Relaxed structures from a DFT study of these cases:
- the C-C pair (interstitial C) in Mo (Im-3m); 108-site supercell
- interstitial C in Mo (Im-3m); 108-site supercell

They can include metastable forms, forms that only their symmetry keeps from distorting, and reference structures, such as a clean host or a free molecule. Many lattices were held, and may come from another functional. Learned potentials proposed many of the starting structures, and made any amorphous part.

A supercell with interstitial C and interstitial C (2 C and 108 Mo atoms), relaxed in r2SCAN:
110
Lattice="0 -9.4647 -9.4647 9.4647 -9.4647 0 -9.4647 -9.4647 0" pbc="T T T"
Mo 3.157 -18.932 -9.457
Mo 3.157 -15.772 -9.457
Mo -3.161 -18.922 -9.444
Mo 0.011 -18.929 -9.442
Mo -3.161 -15.781 -9.444
Mo 0.011 -15.775 -9.442
Mo 7.881 -17.352 -8.268
Mo 1.575 -23.669 -7.89
Mo -1.554 -23.599 -7.939
Mo 4.713 -20.56 -7.908
Mo -4.744 -20.485 -7.887
Mo -1.571 -20.486 -7.88
Mo 1.584 -20.512 -7.885
Mo -7.901 -17.352 -7.907
Mo -4.75 -17.352 -7.885
Mo -1.568 -17.352 -7.86
Mo 1.609 -17.352 -7.875
Mo 4.782 -17.352 -7.872
Mo -4.744 -14.219 -7.887
Mo -1.571 -14.218 -7.88
Mo 1.584 -14.192 -7.885
Mo 4.713 -14.144 -7.908
Mo -1.554 -11.105 -7.939
Mo 1.575 -11.035 -7.89
Mo 0.004 -22.085 -6.31
Mo -3.153 -21.97 -6.31
Mo -3.165 -18.902 -6.31
Mo 0.018 -18.927 -6.31
Mo 3.169 -18.949 -6.31
C 6.357 -17.352 -6.31
C 7.84 -17.352 -6.31
Mo -6.341 -15.787 -6.31
Mo -3.165 -15.802 -6.31
Mo 0.018 -15.777 -6.31
Mo 3.169 -15.755 -6.31
Mo 9.415 -15.79 -6.31
Mo 6.316 -15.394 -6.31
Mo -3.153 -12.734 -6.31
Mo -6.32 -12.644 -6.31
Mo 0.004 -12.619 -6.31
Mo 3.145 -12.596 -6.31
Mo -3.149 -9.845 -6.31
Mo 3.123 -9.452 -6.31
Mo -0.049 -9.449 -6.31
Mo -1.568 -17.352 -4.759
Mo -1.571 -20.486 -4.739
Mo 1.584 -20.512 -4.735
Mo -4.75 -17.352 -4.735
Mo 1.609 -17.352 -4.745
Mo 4.782 -17.352 -4.748
Mo -7.89 -14.205 -4.73
Mo -4.744 -14.219 -4.733
Mo -1.571 -14.218 -4.739
Mo 1.584 -14.192 -4.735
Mo 4.713 -14.144 -4.711
Mo 7.91 -14.135 -4.68
Mo -4.752 -11.095 -4.711
Mo -1.554 -11.105 -4.68
Mo 1.575 -11.035 -4.73
Mo 4.721 -11.02 -4.733
Mo 1.564 -7.887 -4.713
Mo -1.583 -7.887 -4.352
Mo -3.161 -18.922 -3.176
Mo 0.011 -18.929 -3.177
Mo 3.157 -18.932 -3.163
Mo -3.161 -15.781 -3.176
Mo 0.011 -15.775 -3.177
Mo 3.157 -15.772 -3.163
Mo 6.287 -15.722 -3.092
Mo -9.454 -12.609 -3.149
Mo -6.321 -12.631 -3.147
Mo -3.161 -12.649 -3.149
Mo 0.01 -12.63 -3.149
Mo 3.144 -12.608 -3.147
Mo 6.304 -12.59 -3.149
Mo -3.178 -9.517 -3.092
Mo 0.019 -9.486 -3.102
Mo 3.148 -9.462 -3.15
Mo 0.019 -6.289 -3.102
Mo 3.148 -6.312 -3.15
Mo -1.579 -17.352 -1.691
Mo 1.587 -17.352 -1.602
Mo -4.743 -14.191 -1.588
Mo -1.572 -14.191 -1.607
Mo 1.588 -14.189 -1.589
Mo 4.722 -14.191 -1.567
Mo -7.876 -11.05 -1.589
Mo 1.588 -11.05 -1.566
Mo -4.743 -11.048 -1.567
Mo 4.722 -11.048 -1.588
Mo 7.893 -11.048 -1.607
Mo -4.737 -7.887 -1.578
Mo 1.587 -7.887 -1.553
Mo 4.728 -7.887 -1.577
Mo 1.588 -4.724 -1.566
Mo -1.572 -11.048 -1.548
Mo -1.579 -7.887 -1.463
Mo -1.572 -4.727 -1.548
Mo 0.019 -18.95 -0.053
Mo 0.019 -15.753 -0.053
Mo -3.178 -15.722 -0.062
Mo 6.287 -9.517 -0.062
Mo 3.148 -15.777 -0.005
Mo -6.321 -12.608 -0.008
Mo -3.161 -12.59 -0.006
Mo 0.01 -12.609 -0.006
Mo 3.144 -12.631 -0.008
Mo -6.317 -9.462 -0.005
Mo -3.161 -3.184 -0.006
Mo 0.01 -3.165 -0.006

A supercell with interstitial C and interstitial C (2 C and 108 Mo atoms), relaxed in r2SCAN:
110
Lattice="0 -9.4647 -9.4647 9.4647 -9.4647 0 -9.4647 -9.4647 0" pbc="T T T"
Mo -3.158 -22.103 -9.461
Mo 6.307 -22.065 -9.461
Mo -3.16 -18.941 -9.445
Mo -0.022 -18.934 -9.442
Mo -3.16 -15.763 -9.445
Mo -0.022 -15.77 -9.442
Mo 8.252 -17.352 -8.252
C 6.277 -17.352 -8.012
Mo -1.548 -23.654 -7.917
Mo 1.605 -23.65 -7.885
Mo -4.725 -20.52 -7.882
Mo -1.586 -20.523 -7.878
Mo 1.559 -20.516 -7.881
Mo 4.709 -20.505 -7.894
Mo -7.792 -17.352 -7.901
Mo -4.718 -17.352 -7.875
Mo -1.612 -17.352 -7.853
Mo 1.467 -17.352 -7.878
Mo 4.352 -17.352 -7.884
Mo -4.725 -14.184 -7.882
Mo -1.586 -14.181 -7.878
Mo 1.559 -14.188 -7.881
Mo 4.709 -14.199 -7.894
Mo -1.548 -11.05 -7.917
Mo 1.605 -11.054 -7.885
Mo 6.361 -18.843 -6.361
Mo 6.361 -15.861 -6.361
Mo -0.004 -22.103 -6.307
Mo 3.116 -18.959 -6.276
Mo -3.166 -18.945 -6.299
Mo -0.019 -18.941 -6.305
Mo -6.309 -15.773 -6.305
Mo -3.166 -15.759 -6.299
Mo -0.019 -15.763 -6.305
Mo 3.116 -15.745 -6.276
Mo 6.313 -12.659 -6.313
Mo -6.307 -12.624 -6.306
Mo -3.152 -12.58 -6.313
Mo -0.004 -12.6 -6.307
Mo 3.158 -12.615 -6.306
Mo 0.007 -9.454 -6.295
Mo 3.156 -9.467 -6.305
C -1.452 -7.887 -6.277
Mo 0.007 -6.321 -6.295
Mo -1.583 -20.52 -4.739
Mo 1.574 -20.52 -4.731
Mo -4.735 -17.352 -4.73
Mo -1.589 -17.352 -4.747
Mo 1.561 -17.352 -4.737
Mo 4.711 -17.352 -4.711
Mo -7.878 -14.193 -4.728
Mo -4.728 -14.189 -4.737
Mo -1.583 -14.184 -4.739
Mo 1.574 -14.184 -4.731
Mo 4.741 -14.201 -4.741
Mo 7.894 -14.199 -4.709
Mo 4.737 -11.05 -4.737
Mo -4.724 -11.038 -4.741
Mo -1.571 -11.04 -4.709
Mo 1.587 -11.046 -4.728
Mo 1.598 -7.887 -4.698
Mo -1.581 -7.887 -4.352
Mo 0.002 -22.081 -3.157
Mo 0 -18.938 -3.183
Mo -6.306 -15.768 -3.159
Mo -3.16 -15.773 -3.156
Mo 0 -15.766 -3.183
Mo 3.152 -15.77 -3.152
Mo -6.31 -12.618 -3.154
Mo -3.159 -12.624 -3.158
Mo 0.002 -12.623 -3.157
Mo 3.154 -12.621 -3.154
Mo 6.306 -12.615 -3.158
Mo -6.312 -9.469 -3.152
Mo 3.159 -9.471 -3.159
Mo 6.305 -9.467 -3.156
Mo 6.276 -15.745 -3.116
Mo -3.189 -9.494 -3.116
Mo 0.022 -9.496 -3.1
Mo 0.022 -6.278 -3.1
Mo -1.564 -17.352 -1.672
Mo 1.612 -17.352 -1.612
Mo -4.737 -14.193 -1.587
Mo -1.579 -14.185 -1.605
Mo 1.603 -14.174 -1.603
Mo 4.731 -14.184 -1.574
Mo -7.862 -11.065 -1.603
Mo -4.733 -11.055 -1.574
Mo -1.584 -11.052 -1.559
Mo 1.577 -11.056 -1.577
Mo 7.885 -11.054 -1.605
Mo 4.728 -11.046 -1.587
Mo -4.728 -7.887 -1.561
Mo 1.559 -7.887 -1.559
Mo 4.698 -7.887 -1.598
Mo -1.584 -4.723 -1.559
Mo 1.577 -4.718 -1.577
Mo -1.587 -7.887 -1.467
Mo 0.095 -15.694 -0.095
Mo -9.37 -9.545 -0.095
Mo -6.307 -12.616 -0.002
Mo 0.001 -12.603 -0.001
Mo 3.157 -12.623 -0.002
Mo -6.282 -9.473 0
Mo 3.1 -9.496 -0.022
Mo 6.295 -9.454 -0.007
Mo -6.282 -6.301 0
Mo 3.1 -6.278 -0.022
Mo 6.295 -6.321 -0.007
Mo 0.001 -3.171 -0.001

A supercell with interstitial C and interstitial C (2 C and 108 Mo atoms), relaxed in r2SCAN:
110
Lattice="0 -9.4647 -9.4647 9.4647 -9.4647 0 -9.4647 -9.4647 0" pbc="T T T"
Mo 0.004 -22.081 -9.461
Mo 3.152 -22.081 -9.46
Mo -6.315 -18.936 -9.455
Mo 3.152 -18.933 -9.461
Mo -6.316 -15.771 -9.455
Mo -3.159 -12.614 -9.455
Mo 0.007 -12.615 -9.455
Mo 3.152 -12.617 -9.463
Mo -3.161 -18.943 -9.43
Mo 0.009 -18.938 -9.431
Mo -3.159 -15.77 -9.411
Mo 0.013 -15.769 -9.43
Mo 7.797 -17.261 -8.241
Mo -1.619 -23.691 -7.914
Mo 1.556 -23.664 -7.889
Mo -4.733 -20.53 -7.882
Mo -1.577 -20.533 -7.876
Mo 1.582 -20.511 -7.88
Mo 4.735 -20.486 -7.889
Mo -4.751 -17.36 -7.879
Mo -1.572 -17.358 -7.857
Mo 1.604 -17.352 -7.876
Mo -7.905 -17.348 -7.913
Mo 4.762 -17.311 -7.914
C 6.27 -15.735 -7.916
Mo -4.745 -14.185 -7.885
Mo -1.57 -14.179 -7.879
Mo 1.6 -14.196 -7.882
Mo 4.765 -14.23 -7.885
Mo -1.582 -11.025 -7.913
Mo 1.578 -11.043 -7.893
Mo -0.002 -22.105 -6.308
Mo 3.15 -22.08 -6.317
Mo -3.163 -18.948 -6.318
Mo 0.012 -18.942 -6.312
Mo 3.176 -18.927 -6.308
Mo -6.336 -15.774 -6.321
Mo -3.161 -15.769 -6.34
Mo 0.018 -15.767 -6.318
Mo 3.172 -15.779 -6.284
Mo -3.155 -12.594 -6.321
Mo 0.001 -12.597 -6.315
Mo 3.154 -12.619 -6.304
Mo 6.314 -12.637 -6.284
Mo 3.132 -9.466 -6.315
Mo -3.114 -9.435 -6.283
Mo -0.033 -9.432 -6.312
C -1.538 -7.927 -6.281
Mo -0.029 -6.351 -6.283
Mo 6.4 -15.865 -5.956
Mo -4.745 -17.358 -4.767
Mo -1.573 -17.356 -4.786
Mo -4.741 -14.188 -4.766
Mo -1.572 -14.184 -4.767
Mo -1.573 -20.513 -4.742
Mo 1.581 -20.51 -4.737
Mo 1.583 -17.356 -4.742
Mo 4.71 -17.38 -4.66
Mo -7.884 -14.193 -4.736
Mo 1.582 -14.19 -4.742
Mo 4.724 -14.189 -4.701
Mo 7.916 -14.175 -4.66
Mo -4.736 -11.045 -4.736
Mo -1.573 -11.045 -4.706
Mo 1.58 -11.045 -4.734
Mo 4.726 -11.047 -4.742
Mo 1.58 -7.891 -4.706
Mo -1.55 -7.915 -4.309
Mo -3.154 -15.775 -3.295
Mo -3.159 -18.94 -3.199
Mo 0.009 -18.939 -3.184
Mo -6.313 -15.771 -3.184
Mo 0.011 -15.77 -3.199
Mo -6.32 -12.61 -3.168
Mo -3.158 -12.617 -3.184
Mo 0.015 -12.616 -3.168
Mo 3.151 -9.479 -3.168
Mo 3.148 -15.771 -3.135
Mo -9.456 -12.608 -3.143
Mo 3.155 -12.619 -3.148
Mo 6.307 -12.613 -3.135
Mo -6.322 -9.473 -3.143
Mo -3.187 -9.499 -3.078
Mo 0.043 -9.508 -3.087
Mo 0.034 -6.278 -3.078
Mo -3.182 -6.283 -3.002
Mo -1.55 -17.379 -1.731
Mo -1.546 -14.163 -1.655
Mo 4.699 -7.919 -1.655
Mo 1.584 -17.355 -1.597
Mo -4.776 -14.154 -1.645
Mo 1.59 -14.189 -1.589
Mo 1.587 -11.052 -1.564
Mo 4.724 -11.054 -1.589
Mo -7.887 -11.042 -1.585
Mo -4.747 -11.046 -1.565
Mo 7.89 -11.049 -1.597
Mo 1.581 -4.718 -1.565
Mo 4.723 -14.188 -1.548
Mo -1.574 -11.045 -1.548
Mo -4.743 -7.891 -1.534
Mo 1.58 -7.891 -1.548
Mo -1.573 -4.721 -1.534
Mo -1.578 -7.886 -1.437
Mo -3.182 -15.747 -0.424
Mo 0.022 -15.746 -0.072
Mo 6.281 -9.487 -0.072
Mo 0.008 -18.938 -0.031
Mo -3.159 -12.617 -0.027
Mo 3.152 -6.306 -0.027

A supercell with interstitial C and interstitial C (2 C and 108 Mo atoms), relaxed in r2SCAN:
110
Lattice="0 -9.4647 -9.4647 9.4647 -9.4647 0 -9.4647 -9.4647 0" pbc="T T T"
Mo 0.01 -22.06 -9.461
Mo -3.159 -21.969 -9.459
Mo -6.316 -18.922 -9.464
Mo -6.316 -15.781 -9.464
Mo -3.159 -12.735 -9.459
Mo 0.01 -12.644 -9.461
Mo -3.158 -18.904 -9.437
Mo 0.015 -18.924 -9.44
Mo -3.158 -15.8 -9.437
Mo 0.015 -15.78 -9.44
Mo 7.838 -17.352 -8.285
Mo 4.762 -17.352 -7.957
Mo 1.58 -23.662 -7.887
Mo -1.553 -23.604 -7.882
Mo 4.709 -20.557 -7.86
Mo -4.742 -20.486 -7.877
Mo -1.572 -20.489 -7.872
Mo 1.58 -20.508 -7.878
Mo -7.904 -17.352 -7.918
Mo -4.749 -17.352 -7.873
Mo -1.567 -17.352 -7.851
Mo 1.608 -17.352 -7.881
Mo -4.742 -14.218 -7.877
Mo -1.572 -14.215 -7.872
Mo 1.58 -14.196 -7.878
Mo 4.709 -14.146 -7.86
Mo -1.553 -11.1 -7.882
Mo 1.58 -11.042 -7.887
Mo 0.006 -22.094 -6.302
Mo -3.163 -18.927 -6.3
Mo 0.012 -18.929 -6.306
Mo 3.177 -18.924 -6.312
C 7.905 -17.352 -6.34
Mo -6.335 -15.782 -6.308
Mo -3.163 -15.777 -6.3
Mo 0.012 -15.774 -6.306
Mo 3.177 -15.78 -6.312
Mo 6.35 -15.793 -6.31
Mo -6.316 -12.627 -6.303
Mo -3.152 -12.621 -6.302
Mo 0.006 -12.61 -6.302
Mo 3.149 -12.612 -6.303
Mo 6.313 -12.618 -6.302
Mo 3.129 -9.457 -6.308
Mo -3.115 -9.446 -6.31
Mo -0.033 -9.427 -6.312
Mo -0.033 -6.348 -6.312
Mo -1.574 -20.512 -4.743
Mo 1.583 -20.51 -4.74
Mo -4.743 -17.352 -4.727
Mo -1.58 -17.352 -4.742
Mo 1.588 -17.352 -4.74
Mo 4.74 -17.352 -4.729
Mo -7.887 -14.194 -4.732
Mo -4.739 -14.193 -4.743
Mo -1.574 -14.192 -4.743
Mo 1.583 -14.194 -4.74
Mo 4.732 -14.201 -4.73
Mo 7.892 -14.197 -4.703
Mo -4.733 -11.038 -4.73
Mo -1.573 -11.042 -4.703
Mo 1.578 -11.045 -4.732
Mo 4.725 -11.047 -4.743
Mo 1.578 -7.887 -4.708
Mo -1.578 -7.887 -4.38
Mo 0.002 -18.933 -3.178
Mo 3.147 -18.925 -3.161
Mo -6.312 -15.766 -3.164
Mo 0.002 -15.771 -3.178
Mo 3.147 -15.779 -3.161
Mo -3.163 -15.742 -3.182
Mo -9.453 -12.625 -3.164
Mo -6.318 -12.606 -3.165
Mo -3.159 -12.598 -3.163
Mo 0.012 -12.614 -3.164
Mo 3.146 -12.633 -3.165
Mo 6.306 -12.641 -3.163
Mo 3.153 -9.473 -3.164
Mo 6.302 -9.497 -3.182
Mo -3.184 -9.481 -3.106
Mo 0.031 -9.486 -3.107
Mo -3.184 -6.294 -3.106
Mo 0.031 -6.288 -3.107
Mo -1.616 -17.352 -1.672
Mo 1.567 -17.352 -1.598
Mo 1.587 -14.193 -1.592
Mo 4.721 -14.215 -1.572
Mo -4.765 -14.136 -1.617
Mo -1.55 -14.14 -1.622
Mo 1.583 -11.051 -1.571
Mo 4.7 -11.103 -1.617
Mo 7.915 -11.099 -1.622
Mo -7.877 -11.047 -1.592
Mo -4.743 -11.025 -1.572
Mo -1.573 -11.024 -1.556
Mo -4.746 -7.887 -1.561
Mo 1.597 -7.887 -1.553
Mo 4.734 -7.887 -1.587
Mo -1.573 -4.751 -1.556
Mo 1.583 -4.724 -1.571
Mo -1.57 -7.887 -1.472
C 6.237 -7.887 -0.149
Mo 0.025 -15.73 -0.045
Mo -3.17 -15.392 -0.028
Mo -6.318 -12.594 -0.002
Mo 3.147 -12.645 -0.002
Mo 6.295 -9.848 -0.028
Mo -9.44 -9.509 -0.045
Mo 3.153 -9.497 -0.003
Mo 3.153 -6.277 -0.003
